Relaxed surfaces of V2SiO5 (I41/amd)

Miller indices refer to the conventional cell with roughly a = 5.5 Å, c = 12.6 Å. A slab's termination, or an adsorbate's site, needn't be the most stable one. Unless it was free, the lattice is the bulk crystal's, which may come from another functional.

A (001) slab (20 O, 4 Si and 8 V atoms), relaxed in r2SCAN:
32
Lattice="5.3527 0 0 0.135 5.351 0 0 0 27.0242" pbc="T T F"
V 4.217 1.379 7.827
O 5.359 2.758 7.768
O 5.43 5.315 7.761
Si 0.116 4.033 8.744
O 2.8 1.398 8.885
O 1.497 4.026 9.612
O 4.164 4.057 9.742
V 2.738 2.702 10.407
V 2.815 5.338 10.402
O 1.348 1.303 11.024
O 3.978 1.327 11.153
O 2.749 3.984 11.949
Si 5.382 1.309 11.962
O 0.073 2.667 12.849
O 0.162 5.305 12.855
V 1.449 3.983 13.52
V 4.125 3.983 13.516
O 2.748 2.663 14.183
O 2.836 5.301 14.185
Si 2.703 1.308 15.074
O 5.422 3.982 15.087
O 1.299 1.327 15.882
O 4.022 1.303 16.012
V 5.412 2.702 16.628
V 0.136 5.338 16.633
O 1.486 4.057 17.293
O 4.172 4.027 17.424
O 0.121 1.397 18.15
Si 2.79 4.032 18.292
V 1.538 1.375 19.209
O 2.682 2.753 19.263
O 2.749 5.309 19.279

A (001) slab (20 O, 4 Si and 8 V atoms), relaxed in r2SCAN with the first 12 atoms held:
32
Lattice="5.3527 0 0 0.135 5.351 0 0 0 26.1398" pbc="T T F"
O 4.066 1.323 11.28
O 1.354 1.353 11.28
V 0 0 11.954
V 0.068 2.676 11.954
O 1.422 4.028 12.628
O 4.134 3.999 12.628
O 0.034 1.338 13.512
Si 2.778 4.013 13.512
O 2.662 0.018 14.396
O 2.758 2.657 14.396
V 1.372 1.338 15.07
V 4.048 1.338 15.07
Si 5.236 1.347 7.147
O 3 4.009 7.381
O 5.472 5.345 8.121
O 0.085 2.654 8.157
V 4.035 4.013 8.643
V 1.395 4.022 8.925
O 2.743 2.72 9.544
O 2.797 5.325 9.532
Si 2.711 1.34 10.399
O 5.447 4.031 10.396
O 5.31 0.002 15.811
O 5.406 2.671 15.811
O 2.762 1.336 16.563
Si 5.306 4.013 16.758
O 3.869 4.031 17.535
O 1.265 4.006 17.755
V 2.392 0.149 18.127
V 2.562 2.491 18.058
O 1.115 1.351 18.436
O 3.551 1.591 19.044

A (112) slab (40 O, 8 Si and 16 V atoms), relaxed in r2SCAN:
64
Lattice="7.3162 0 0 0 7.4738 0 0 0 27.6181" pbc="T T F"
O 5.117 1.081 7.479
O 0.661 1.851 7.577
V 6.89 0.488 7.915
O 2.072 3.864 8.491
Si 0.881 2.86 8.838
O 0.721 6.512 8.813
Si 4.516 0.823 8.96
V 2.747 5.487 9.005
O 3.135 7.465 9.109
O 6.843 3.702 9.174
O 4.522 4.959 9.196
V 6.39 5.558 9.211
O 5.825 7.419 9.463
O 4.44 2.04 10.035
O 1.089 1.89 10.149
V 1.64 0.036 10.489
V 5.264 3.717 10.544
O 2.192 5.668 10.902
O 6.123 5.394 11.119
O 3.698 3.745 11.848
O 0.117 0.037 11.86
O 2.477 0.93 12.117
V 0.629 1.899 12.14
V 4.233 1.874 12.084
O 6.097 2.739 12.12
Si 2.446 4.704 12.195
Si 6.191 6.543 12.254
O 4.878 -0.001 12.49
O 1.174 3.757 12.537
O 2.713 5.658 13.475
O 6.423 5.637 13.579
V 3.334 0.011 13.789
V 6.93 3.748 13.829
O 3.84 1.9 14.04
O 0.235 1.92 14.143
O 1.773 0.02 15.081
O 5.386 3.735 15.129
Si 0.501 0.967 15.423
Si 4.073 2.806 15.365
O 0.471 4.667 15.5
V 2.318 5.636 15.478
V 6.03 5.61 15.534
O 4.166 6.476 15.498
O 6.565 0.008 15.77
O 2.831 3.774 15.759
O 4.14 1.657 16.5
O 0.755 1.931 16.716
V 1.308 3.772 17.129
V 5 7.453 17.074
O 1.858 5.627 17.469
O 5.823 5.776 17.582
O 4.439 3.681 18.155
O 5.742 1.221 18.421
V 3.874 1.82 18.408
O 3.421 7.438 18.444
O 7.129 3.728 18.509
V 0.201 1.749 18.613
Si 5.747 4.56 18.657
O 2.227 2.775 18.805
Si 2.067 6.596 18.78
O 0.875 0.127 19.127
V 3.374 4.225 19.703
O 2.286 5.587 20.041
O 5.147 4.819 20.138

A (102) slab (60 O, 12 Si and 24 V atoms, net moment 1.2 μB), relaxed in r2SCAN with the first 34 atoms held:
96
Lattice="5.3527 0 0 -0.27 16.4283 0 0 0 26.7395" pbc="T T F"
V -0.135 12.942 11.34
V 2.541 12.942 11.34
O -0.085 9.337 11.79
O 2.627 9.356 11.767
O 4.034 3.334 11.93
O 1.251 11.572 11.902
O 1.406 1.803 12.355
Si 1.338 5.91 12.355
V 3.981 7.964 12.355
Si 1.271 10.017 12.355
O 1.203 14.125 12.355
V 1.169 16.178 12.355
O 1.358 4.356 12.808
O 3.928 12.594 12.78
O -0.018 6.572 12.942
O 2.694 6.591 12.92
V 0.068 2.985 13.37
V 2.744 2.985 13.37
O -0.117 15.827 13.797
O 2.523 15.808 13.82
O 4.13 1.615 13.932
O 1.29 9.805 13.96
Si 4.15 0.06 14.385
O 4.082 4.167 14.385
V 4.048 6.221 14.385
O 4.015 8.274 14.385
Si 3.947 12.382 14.385
V 1.237 14.435 14.385
O 1.454 2.637 14.81
O 3.966 10.827 14.837
O -0.05 13.062 14.95
O 2.591 13.043 14.972
V 0 9.457 15.4
V 2.676 9.457 15.4
O 0.071 12.555 7.594
O 2.699 12.833 7.749
O 1.172 14.954 7.79
V 0.136 16.366 7.837
O 3.931 6.624 7.918
O 1.141 1.525 7.995
Si 1.284 13.38 8.245
V 3.994 11.711 8.345
V 1.372 3.375 8.447
O 1.322 5.238 8.394
O 2.706 10.107 8.621
O 1.35 7.809 8.669
Si 1.335 9.373 8.691
O 3.926 16.151 8.705
O -0.053 10.067 8.816
V 2.761 6.431 9.137
V -0.03 6.423 9.334
O 2.73 2.814 9.707
O 0.058 2.924 9.811
O 3.956 5.092 9.95
O 1.175 13.265 9.885
V 1.343 1.495 10.345
Si 4.026 3.544 10.346
O 3.974 7.638 10.288
V 3.944 9.688 10.3
O 3.909 11.734 10.34
Si 3.803 15.868 10.306
O 3.828 14.302 10.731
O 2.671 0.062 10.836
O 1.329 6.202 10.755
O 0.018 0.141 10.983
O 2.728 5.849 15.794
O 0.024 5.9 15.902
O 1.388 8.102 16.006
O 3.874 16.226 15.993
Si 1.502 2.411 16.384
V 4.109 4.473 16.374
O 1.324 10.682 16.394
V 1.289 12.715 16.427
O 1.249 14.742 16.43
Si 1.405 6.54 16.469
O 1.453 0.862 16.775
O 2.904 3.006 16.891
O 4.061 9.162 16.858
O 0.205 3.144 17.029
V -0.111 15.958 17.415
V 2.438 15.976 17.586
O -0.035 12.373 17.924
O 1.545 6.292 18.063
O 2.555 12.308 18.08
Si 3.921 13.048 18.061
O 3.881 14.611 18.102
V 4.231 2.573 18.258
O 4.051 0.769 18.369
V 1.276 10.716 18.393
Si 3.992 9.059 18.505
O 3.889 4.4 18.732
O 1.227 15.74 18.807
V 3.178 6.016 18.866
O 4.121 7.5 18.965
O 2.577 9.618 19.002
O -0.159 9.902 19.147
